Relaxed point defects in YHgHf2N2 (P63/mmc)

Each is one defect in a periodic cell, named by the atoms that it adds and removes. Nearby atoms may have rearranged, and its site needn't be the most stable one. Unless it was free, the lattice is the bulk crystal's, which may come from another functional.

One N vacancy (Hf36Hg18N35Y18), relaxed in r2SCAN:
107
Lattice="-9.9862 0 0 4.9931 -8.6483 0 0 0 19.8821" pbc="T T T"
Y -3.328 -5.765 0.002
Y 0 -5.766 0
Y 3.328 -5.765 0.002
Y -4.993 -2.883 -0.001
Y -1.664 -2.883 0
Y 1.664 -2.883 0
Y -6.657 0 -0.001
Y -3.329 0 -0.001
Y 0 -0.001 0.002
N -3.328 -7.688 1.56
N 0 -7.686 1.557
N 3.328 -7.688 1.56
N -4.993 -4.803 1.56
N -1.664 -4.804 1.559
N 1.664 -4.804 1.559
N -6.658 -1.922 1.557
N -3.328 -1.922 1.557
N 0 -1.923 1.559
Hf -4.993 -6.726 2.619
Hf -1.664 -6.726 2.621
Hf 1.664 -6.726 2.621
Hf -6.658 -3.844 2.621
Hf -3.328 -3.844 2.621
Hf 0 -3.844 2.622
Hf -8.322 -0.962 2.621
Hf -4.993 -0.961 2.614
Hf -1.664 -0.962 2.621
Hg -4.993 -8.646 4.968
Hg -6.655 -5.767 4.968
Hg -3.331 -5.767 4.968
Hg 0 -5.767 4.97
Hg -8.321 -2.882 4.97
Hg -4.993 -2.874 4.963
Hg -1.665 -2.882 4.97
Hg -6.65 -0.004 4.963
Hg -3.336 -0.004 4.963
Hf -4.993 -6.726 7.32
Hf -1.663 -6.733 7.31
Hf 1.663 -6.733 7.31
Hf -6.653 -3.839 7.31
Hf -3.333 -3.839 7.31
Hf 0 -3.844 7.319
Hf -8.316 -0.959 7.31
Hf -4.993 -0.961 7.324
Hf -1.671 -0.959 7.31
N -3.324 -7.69 8.374
N 0 -7.686 8.384
N 3.324 -7.69 8.374
N -4.993 -4.799 8.374
N -1.657 -4.8 8.383
N 1.657 -4.8 8.383
N -6.659 -1.923 8.384
N -3.327 -1.923 8.384
N 0 -1.93 8.383
Y -1.675 -8.642 9.944
Y 1.675 -8.642 9.944
Y -3.303 -5.751 9.907
Y 0 -5.769 9.945
Y 3.303 -5.751 9.907
Y -8.319 -2.881 9.945
Y -4.993 -2.895 9.944
Y -1.667 -2.881 9.945
Y 0 -0.03 9.907
N -1.659 -6.719 11.51
N 1.659 -6.719 11.51
N -6.667 -3.842 11.51
N -3.32 -3.842 11.51
N 0 -3.844 11.5
N -8.325 -0.97 11.51
N -4.993 -0.961 11.492
N -1.661 -0.97 11.51
Hf -3.274 -7.719 12.595
Hf 0 -7.696 12.567
Hf 3.274 -7.719 12.595
Hf -1.679 -4.813 12.554
Hf 1.679 -4.813 12.554
Hf -4.993 -4.742 12.595
Hf -6.65 -1.917 12.567
Hf -3.336 -1.917 12.567
Hf 0 -1.905 12.554
Hg -3.323 -5.762 14.916
Hg 0 -5.768 14.908
Hg 3.323 -5.762 14.916
Hg -8.319 -2.881 14.908
Hg -4.993 -2.878 14.921
Hg -1.667 -2.881 14.908
Hg -6.654 -0.002 14.921
Hg -3.332 -0.002 14.921
Hg 0 -0.006 14.916
Hf -3.328 -7.688 17.268
Hf 0 -7.689 17.263
Hf 3.328 -7.688 17.268
Hf -4.993 -4.804 17.268
Hf -1.664 -4.804 17.261
Hf 1.664 -4.804 17.261
Hf -6.656 -1.921 17.263
Hf -3.33 -1.921 17.263
Hf 0 -1.922 17.261
N -4.993 -6.726 18.324
N -1.664 -6.726 18.326
N 1.664 -6.726 18.326
N -6.658 -3.843 18.326
N -3.328 -3.843 18.326
N 0 -3.844 18.324
N -8.322 -0.962 18.326
N -4.993 -0.961 18.326
N -1.665 -0.962 18.326
